Relaxed structures: SrSnO3/SrHf0.25Sn0.75O3 on Sr0.5Pb0.5HfO3(001)

Each layer is strained to the substrate's lattice, and an alloy is one ordered cell. In a superlattice, the layers' middles were held while the interfaces relaxed.

Bulk SrHf0.25Sn0.75O3, strained in its (001) plane, started from a⁻a⁻c⁺ tilts (SrHf0.25Sn0.75O3), relaxed in r2SCAN:
{"group": "P-1", "cell": {"a": 5.797, "b": 5.797, "c": 8.049, "alpha": 90.02, "beta": 90.15, "gamma": 90.0}, "sites": [["Hf", "1a", 0, 0, 0], ["O", "2i", 0.0114, 0.9341, 0.7482], ["O", "2i", 0.2228, 0.2781, 0.5379], ["O", "2i", 0.2248, 0.2768, 0.9654], ["O", "2i", 0.2765, 0.7747, 0.034], ["O", "2i", 0.2775, 0.7773, 0.4633], ["O", "2i", 0.4845, 0.4281, 0.2508], ["Sn", "1b", 0, 0, 0.5], ["Sn", "1e", 0.5, 0.5, 0], ["Sn", "1h", 0.5, 0.5, 0.5], ["Sr", "2i", 0.0247, 0.5041, 0.2512], ["Sr", "2i", 0.4769, 0.0065, 0.7484]]}

Bulk SrHf0.25Sn0.75O3, strained in its (001) plane, started from a⁻a⁻c⁻ tilts (SrHf0.25Sn0.75O3), relaxed in r2SCAN:
{"group": "P-1", "cell": {"a": 5.797, "b": 5.797, "c": 8.049, "alpha": 90.02, "beta": 90.15, "gamma": 90.0}, "sites": [["Hf", "1a", 0, 0, 0], ["O", "2i", 0.0114, 0.9341, 0.7482], ["O", "2i", 0.2228, 0.2781, 0.5378], ["O", "2i", 0.2248, 0.2768, 0.9654], ["O", "2i", 0.2765, 0.7747, 0.034], ["O", "2i", 0.2776, 0.7774, 0.4633], ["O", "2i", 0.4845, 0.4281, 0.2508], ["Sn", "1b", 0, 0, 0.5], ["Sn", "1e", 0.5, 0.5, 0], ["Sn", "1h", 0.5, 0.5, 0.5], ["Sr", "2i", 0.0247, 0.5041, 0.2512], ["Sr", "2i", 0.4769, 0.0065, 0.7485]]}

A superlattice of the two layers (3 Hf, 72 O, 21 Sn and 24 Sr atoms), relaxed in r2SCAN:
120
Lattice="5.797 0 0 0 5.797 0 -0.0066 0.0562 48.1752" pbc="T T T"
Hf 0 0.004 0.007
Sn 2.898 2.902 0.009
O 4.192 1.308 0.286
O 4.49 4.198 0.283
O 0.382 0.074 2.033
Sr 5.758 2.772 2.031
O 2.479 2.996 2.025
Sr 2.921 5.661 2.029
O 4.183 1.303 3.724
O 4.505 4.199 3.734
Sn 5.796 0.012 4.028
Sn 2.897 2.91 4.029
O 1.289 1.621 4.324
O 1.61 4.518 4.333
Sr 2.873 0.16 6.029
O 3.315 2.824 6.032
Sr 0.036 3.049 6.027
O 5.412 5.747 6.024
O 1.304 1.622 7.776
O 1.602 4.513 7.771
Hf 5.795 0.02 8.049
Sn 2.896 2.919 8.049
O 4.19 1.324 8.327
O 4.488 4.215 8.323
O 0.379 0.091 10.076
Sr 5.756 2.79 10.074
O 2.479 3.014 10.068
Sr 2.919 5.679 10.071
O 4.182 1.322 11.769
O 4.503 4.218 11.778
Sn 5.793 0.031 12.074
Sn 2.895 2.929 12.074
O 1.287 1.64 12.369
O 1.608 4.537 12.378
Sr 2.871 0.179 14.076
O 3.311 2.844 14.079
Sr 0.033 3.068 14.073
O 5.411 5.767 14.071
O 1.301 1.644 15.826
O 1.6 4.535 15.822
Hf 5.792 0.042 16.1
Sn 2.894 2.94 16.098
O 4.187 1.345 16.377
O 4.486 4.236 16.373
O 0.373 0.115 18.128
Sr 5.753 2.812 18.126
O 2.478 3.032 18.118
Sr 2.916 5.701 18.122
O 4.178 1.343 19.823
O 4.499 4.242 19.829
Sn 5.791 0.055 20.13
Sn 2.889 2.952 20.123
O 1.278 1.666 20.419
O 1.606 4.562 20.422
Sr 2.86 0.203 22.129
O 3.305 2.862 22.129
Sr 0.025 3.102 22.131
O 5.377 5.766 22.131
O 1.279 1.664 23.839
O 1.606 4.563 23.838
Sn 5.79 0.054 24.135
Sn 2.892 2.952 24.133
O 4.178 1.342 24.43
O 4.505 4.241 24.428
O 0.406 0.141 26.138
Sr 5.759 2.803 26.138
O 2.481 3.04 26.137
Sr 2.924 5.701 26.138
O 4.178 1.343 27.848
O 4.505 4.241 27.848
Sn 5.79 0.055 28.142
Sn 2.892 2.954 28.142
O 1.279 1.666 28.436
O 1.606 4.564 28.437
Sr 2.86 0.205 30.146
O 3.304 2.868 30.146
Sr 0.026 3.104 30.146
O 5.379 5.766 30.146
O 1.281 1.665 31.856
O 1.604 4.564 31.856
Sn 5.79 0.056 32.15
Sn 2.892 2.955 32.15
O 4.179 1.346 32.445
O 4.503 4.244 32.445
O 0.406 0.143 34.154
Sr 5.759 2.805 34.154
O 2.479 3.041 34.154
Sr 2.924 5.704 34.154
O 4.179 1.346 35.862
O 4.503 4.244 35.862
Sn 5.79 0.056 36.157
Sn 2.892 2.955 36.157
O 1.281 1.665 36.452
O 1.604 4.564 36.452
Sr 2.86 0.205 38.16
O 3.304 2.868 38.16
Sr 0.025 3.104 38.16
O 5.378 5.767 38.16
O 1.28 1.664 39.866
O 1.605 4.563 39.865
Sn 5.791 0.054 40.16
Sn 2.892 2.953 40.162
O 4.179 1.343 40.456
O 4.504 4.242 40.456
O 0.409 0.138 42.161
Sr 5.759 2.802 42.161
O 2.477 3.041 42.163
Sr 2.925 5.7 42.162
O 4.18 1.342 43.866
O 4.504 4.238 43.869
Sn 2.895 2.95 44.166
Sn 5.79 5.847 44.159
O 1.287 1.657 44.46
O 1.604 4.556 44.466
Sr 2.868 0.199 46.163
O 3.309 2.867 46.168
Sr 0.032 3.088 46.16
O 5.409 5.784 46.157
O 1.3 1.661 47.909
O 1.597 4.552 47.905
